Relaxed surfaces of ZrNb3Sb4Mn4 (P-43m)

Miller indices refer to the conventional cell with roughly a = 6.0 Å. A slab's termination, or an adsorbate's site, needn't be the most stable one. Unless it was free, the lattice is the bulk crystal's, which may come from another functional.

A (110) slab (12 Mn, 9 Nb, 12 Sb and 3 Zr atoms, net moment 15.7 μB), relaxed in PBEsol with the first 12 atoms held:
36
Lattice="6.0281 0 0 0 8.525 0 0 0 25.706" pbc="T T F"
Nb 0 0 11.763
Sb 3.014 0 11.763
Mn 4.486 2.082 11.763
Zr 0 4.263 11.763
Sb 3.014 4.263 11.763
Mn 4.486 6.443 11.763
Mn 1.542 0 13.844
Sb 0 2.131 13.894
Nb 3.014 2.131 13.894
Mn 1.542 4.263 13.943
Sb 0 6.394 13.894
Nb 3.014 6.394 13.894
Mn 4.601 2.204 7.516
Sb 3.032 4.263 7.464
Mn 4.601 6.321 7.516
Zr 0.256 0 7.633
Sb 3.186 0 7.55
Nb 0.184 4.263 7.714
Nb 3.054 2.145 9.625
Mn 1.514 4.263 9.558
Nb 3.054 6.38 9.625
Mn 1.543 0 9.651
Sb 0.043 2.111 9.709
Sb 0.043 6.414 9.709
Sb 3.071 0 15.928
Nb 0.037 4.263 16.037
Sb 3.045 4.263 15.958
Zr 0.058 0 16.058
Mn 4.478 2.177 16.061
Mn 4.478 6.348 16.061
Nb 3.262 2.12 17.954
Nb 3.262 6.405 17.954
Mn 1.708 0 18.219
Sb 0.103 2.145 18.169
Mn 1.634 4.263 18.169
Sb 0.103 6.38 18.169

A (100) slab (8 Mn, 6 Nb, 8 Sb and 2 Zr atoms, net moment 9.1 μB), relaxed in PBEsol with the first 10 atoms held:
24
Lattice="6.0281 0 0 0 6.0281 0 0 0 27.0562" pbc="T T F"
Zr 0 0 11.986
Sb 3.014 0 11.986
Sb 0 3.014 11.986
Nb 3.014 3.014 11.986
Mn 1.542 1.542 13.528
Mn 4.486 4.486 13.528
Sb 0 0 15
Nb 3.014 0 15
Nb 0 3.014 15
Sb 3.014 3.014 15
Mn 4.54 4.54 7.612
Sb 2.955 2.955 8.912
Sb 0.074 0.074 8.953
Nb 5.991 3.063 9.092
Nb 3.063 5.991 9.092
Mn 4.484 1.549 10.396
Mn 1.549 4.484 10.396
Mn 4.496 1.542 16.509
Mn 1.542 4.496 16.509
Nb 3.05 3.05 17.902
Sb 6.019 3.021 17.999
Sb 3.021 6.019 17.999
Zr 6.003 6.003 17.986
Mn 1.682 1.682 19.479

A (111) slab (12 Mn, 9 Nb, 12 Sb and 3 Zr atoms, net moment 15.7 μB), relaxed in PBEsol with the first 12 atoms held:
36
Lattice="8.525 0 0 4.2625 7.3829 0 0 0 23.7008" pbc="T T F"
Sb 2.131 1.23 10.98
Sb 6.394 1.23 10.98
Sb 4.263 4.922 10.98
Sb 8.525 4.922 10.98
Mn 8.525 2.518 11.83
Mn 6.443 6.124 11.83
Mn 10.607 6.124 11.83
Mn 4.263 2.461 11.911
Zr 0 0 12.72
Nb 4.263 0 12.72
Nb 2.131 3.691 12.72
Nb 6.394 3.691 12.72
Sb 0 0 7.644
Sb 6.41 3.701 7.676
Sb 10.64 3.701 7.676
Sb 8.525 7.365 7.676
Mn 2.092 1.208 8.33
Mn 6.433 1.208 8.33
Mn 4.263 4.967 8.33
Mn 8.525 4.922 8.362
Nb 8.525 2.449 9.314
Zr 4.263 2.461 9.318
Nb 6.384 6.158 9.314
Nb 10.666 6.158 9.314
Sb 4.263 2.461 14.416
Sb 8.525 2.494 14.442
Sb 6.422 6.136 14.442
Sb 10.628 6.136 14.442
Mn 4.263 0.063 15.353
Mn 2.186 3.66 15.353
Mn 6.339 3.66 15.353
Mn 0 0 15.475
Nb 2.147 1.239 16.002
Nb 6.379 1.239 16.002
Nb 4.263 4.904 16.002
Zr 8.525 4.922 16.179

A (210) slab (16 Mn, 12 Nb, 16 Sb and 4 Zr atoms, net moment 23.4 μB), relaxed in PBEsol with the first 18 atoms held:
48
Lattice="6.0281 0 0 0 13.4793 0 0 0 25.7206" pbc="T T F"
Mn 1.542 11.473 11.45
Mn 4.486 4.765 11.512
Sb 0 0 12.171
Nb 3.014 0 12.171
Nb 0 6.74 12.171
Sb 3.014 6.74 12.171
Mn 4.486 8.714 12.829
Mn 1.542 2.006 12.892
Sb 0 4.044 13.519
Nb 3.014 4.044 13.519
Zr 0 10.783 13.519
Sb 3.014 10.783 13.519
Mn 1.542 6.081 14.145
Mn 4.486 12.852 14.208
Nb 0 1.348 14.866
Sb 3.014 1.348 14.866
Sb 0 8.088 14.866
Nb 3.014 8.088 14.866
Mn 1.064 12.161 7.476
Sb 0.024 1.207 8.088
Sb 3.113 8.023 8.163
Zr 0.126 7.946 8.3
Nb 3.165 1.237 8.374
Mn 1.682 3.297 8.692
Mn 4.671 10.15 8.661
Sb 0.123 5.306 9.532
Sb 3.007 12.02 9.451
Nb 3.179 5.401 9.571
Nb 5.997 12.107 9.624
Mn 4.396 0.616 10.116
Mn 1.572 7.377 10.18
Zr 0.018 2.656 10.801
Nb 3.064 9.411 10.835
Sb 3.045 2.709 10.894
Sb 0.051 9.404 10.852
Mn 4.486 3.327 15.552
Mn 1.457 10.096 15.629
Nb 3.004 12.138 16.08
Zr 0.153 5.361 16.219
Sb 3.143 5.476 16.16
Sb 0.021 12.236 16.208
Mn 4.541 7.592 16.967
Mn 1.704 0.651 17.061
Nb 3.207 2.828 17.307
Nb 0.128 9.575 17.353
Sb 0.077 2.684 17.543
Sb 3.014 9.601 17.652
Mn 4.131 12.123 18.205

A (221) slab (24 Mn, 18 Nb, 24 Sb and 6 Zr atoms, net moment 31.8 μB), relaxed in PBEsol with the first 28 atoms held:
72
Lattice="8.525 0 0 4.2625 12.7875 0 0 0 27.0562" pbc="T T F"
Sb 0 0 11.519
Sb 4.263 0 11.519
Nb 2.131 6.394 11.519
Nb 6.394 6.394 11.519
Mn 2.181 1.388 12.009
Mn 6.344 1.388 12.009
Nb 4.263 2.842 12.523
Zr 8.525 2.842 12.523
Sb 6.394 9.235 12.523
Sb 10.656 9.235 12.523
Mn 8.525 10.706 12.991
Mn 4.263 10.673 13.084
Sb 4.263 5.683 13.528
Sb 8.525 5.683 13.528
Nb 6.394 12.077 13.528
Nb 10.656 12.077 13.528
Mn 6.344 7.071 14.019
Mn 10.706 7.071 14.019
Sb 2.131 2.131 14.533
Sb 6.394 2.131 14.533
Nb 4.263 8.525 14.533
Zr 8.525 8.525 14.533
Mn 4.263 3.602 15
Mn 8.525 3.569 15.094
Nb 2.131 4.973 15.537
Nb 6.394 4.973 15.537
Sb 4.263 11.367 15.537
Sb 8.525 11.367 15.537
Sb 8.525 1.594 7.64
Sb 4.263 1.612 7.7
Mn 2.091 2.944 8.069
Mn 6.434 2.944 8.069
Zr 4.263 4.457 8.697
Sb 6.413 10.771 8.654
Sb 10.637 10.771 8.654
Nb 8.525 4.368 8.782
Mn 4.263 12.177 8.923
Mn 8.525 12.158 8.969
Sb 8.525 7.103 9.5
Nb 2.118 0.821 9.576
Nb 6.407 0.821 9.576
Sb 4.263 7.179 9.587
Mn 6.454 8.535 9.942
Mn 10.596 8.535 9.942
Sb 2.159 3.583 10.618
Sb 6.366 3.583 10.618
Zr 4.263 9.986 10.57
Nb 8.525 9.971 10.565
Mn 8.525 4.991 10.967
Mn 4.263 4.996 11.064
Mn 6.347 12.707 16.064
Mn 10.703 12.707 16.064
Nb 8.525 1.404 16.533
Zr 4.263 1.449 16.555
Sb 6.358 7.868 16.551
Sb 10.692 7.868 16.551
Mn 4.263 9.318 17.079
Mn 8.525 9.282 17.207
Sb 4.263 4.349 17.416
Sb 8.525 4.237 17.515
Nb 6.388 10.775 17.466
Nb 10.662 10.775 17.466
Mn 2.095 5.645 18.03
Mn 6.43 5.645 18.03
Nb 8.525 7.037 18.336
Sb 2.105 0.746 18.567
Sb 6.42 0.746 18.567
Zr 4.263 7.068 18.575
Mn 8.525 2.213 19.14
Mn 4.263 2.317 19.097
Nb 2.255 3.793 19.358
Nb 6.27 3.793 19.358

A (310) slab (24 Mn, 18 Nb, 24 Sb and 6 Zr atoms, net moment 31.6 μB), relaxed in PBEsol with the first 30 atoms held:
72
Lattice="6.0281 0 0 0 19.0625 0 0 0 28.2993" pbc="T T F"
Mn 4.486 19.018 12.243
Sb 0 4.766 12.266
Nb 3.014 4.766 12.266
Mn 4.486 9.576 12.288
Sb 0 14.297 12.266
Nb 3.014 14.297 12.266
Zr 0 1.906 13.219
Sb 3.014 1.906 13.219
Nb 0 11.438 13.219
Sb 3.014 11.438 13.219
Mn 1.542 16.225 13.174
Mn 1.542 6.65 13.263
Mn 4.486 13.299 14.15
Mn 4.486 3.857 14.194
Sb 0 8.578 14.172
Nb 3.014 8.578 14.172
Sb 0 18.109 14.172
Nb 3.014 18.109 14.172
Nb 0 5.719 15.125
Sb 3.014 5.719 15.125
Mn 1.542 10.507 15.081
Zr 0 15.25 15.125
Sb 3.014 15.25 15.125
Mn 1.542 0.931 15.169
Sb 0 2.859 16.078
Nb 3.014 2.859 16.078
Mn 4.486 7.581 16.056
Sb 0 12.391 16.078
Nb 3.014 12.391 16.078
Mn 4.486 17.201 16.1
Sb 3.045 18.932 7.543
Zr 0.036 18.761 7.716
Mn 4.558 1.839 8.475
Sb 0.093 16.023 8.527
Nb 3.098 16.202 8.653
Sb 3.032 3.759 9.376
Sb 3.014 13.293 9.435
Zr 5.99 13.245 9.49
Mn 1.565 17.98 9.471
Nb 0.154 3.661 9.569
Mn 4.554 5.638 10.291
Sb 0.056 0.856 10.416
Nb 3.051 0.917 10.388
Sb 0.03 10.433 10.386
Mn 4.474 15.247 10.356
Nb 3.056 10.486 10.545
Mn 1.493 2.869 11.241
Zr 0.162 7.651 11.331
Mn 1.546 12.32 11.316
Nb 6.025 17.122 11.346
Sb 3.133 7.593 11.354
Sb 3.04 17.138 11.381
Sb 3.063 9.569 16.925
Sb 3.022 0.021 17.038
Nb 6.025 19.046 16.957
Mn 1.612 4.71 17.144
Zr 0.048 9.537 17.054
Mn 1.564 14.302 17.093
Nb 3.241 6.809 17.826
Nb 3.037 16.215 17.906
Mn 4.504 1.969 18.039
Sb 0.08 6.671 17.983
Mn 4.431 11.485 18.03
Sb 0.013 16.208 17.953
Nb 0.013 13.319 18.861
Mn 1.49 18.123 18.926
Mn 1.685 8.584 18.993
Sb 3.025 13.424 18.966
Nb 3.126 10.577 19.649
Sb 5.982 10.463 19.945
Mn 4.618 15.262 19.931
Mn 1.357 12.517 20.795

A (311) slab (24 Mn, 18 Nb, 24 Sb and 6 Zr atoms, net moment 29.6 μB), relaxed in PBEsol with the first 32 atoms held:
72
Lattice="8.525 0 0 4.2625 14.1372 0 0 0 26.3279" pbc="T T F"
Zr 4.263 6.426 11.135
Nb 8.525 6.426 11.135
Nb 6.394 13.495 11.135
Nb 10.656 13.495 11.135
Mn 2.181 1.913 11.558
Mn 6.344 1.913 11.558
Mn 8.525 8.966 11.642
Mn 4.263 9.056 11.6
Sb 2.131 4.498 12.044
Sb 6.394 4.498 12.044
Sb 4.263 11.567 12.044
Sb 8.525 11.567 12.044
Nb 4.263 2.57 12.953
Zr 8.525 2.57 12.953
Nb 6.394 9.639 12.953
Nb 10.656 9.639 12.953
Mn 8.525 5.201 13.418
Mn 6.344 12.194 13.375
Mn 10.706 12.194 13.375
Mn 4.263 5.111 13.46
Sb 2.131 0.643 13.861
Sb 6.394 0.643 13.861
Sb 4.263 7.711 13.861
Sb 8.525 7.711 13.861
Nb 2.131 5.783 14.77
Nb 6.394 5.783 14.77
Nb 4.263 12.852 14.77
Zr 8.525 12.852 14.77
Mn 4.263 1.345 15.235
Mn 6.443 8.339 15.193
Mn 10.607 8.339 15.193
Mn 8.525 1.255 15.278
Mn 4.263 2.333 7.936
Zr 4.263 13.891 7.853
Mn 8.525 2.443 8.002
Sb 4.263 4.893 8.489
Sb 8.525 4.954 8.486
Sb 6.362 11.997 8.499
Sb 10.688 11.997 8.499
Nb 2.105 3.019 9.409
Nb 6.42 3.019 9.409
Zr 8.525 10.165 9.425
Nb 4.263 10.17 9.54
Mn 2.096 5.709 9.677
Mn 6.429 5.709 9.677
Mn 8.525 12.83 9.658
Mn 4.263 12.774 9.843
Sb 4.263 1.197 10.32
Sb 8.525 1.196 10.347
Sb 6.392 8.282 10.293
Sb 10.658 8.282 10.293
Sb 6.376 10.903 15.586
Sb 10.674 10.903 15.586
Sb 4.263 3.763 15.672
Sb 8.525 3.85 15.716
Nb 4.263 6.447 16.384
Nb 2.118 1.857 16.501
Nb 6.407 1.857 16.501
Nb 8.525 9.098 16.5
Zr 4.263 9.163 16.801
Mn 4.263 11.63 17.031
Mn 2.168 4.556 17.142
Mn 6.357 4.556 17.142
Mn 8.525 11.524 17.075
Sb 8.525 14.13 17.443
Sb 8.525 0.014 17.485
Sb 6.641 7.191 17.561
Sb 10.409 7.191 17.561
Nb 6.399 12.148 18.154
Nb 10.651 12.148 18.154
Mn 2.151 0.598 18.781
Mn 6.374 0.598 18.781
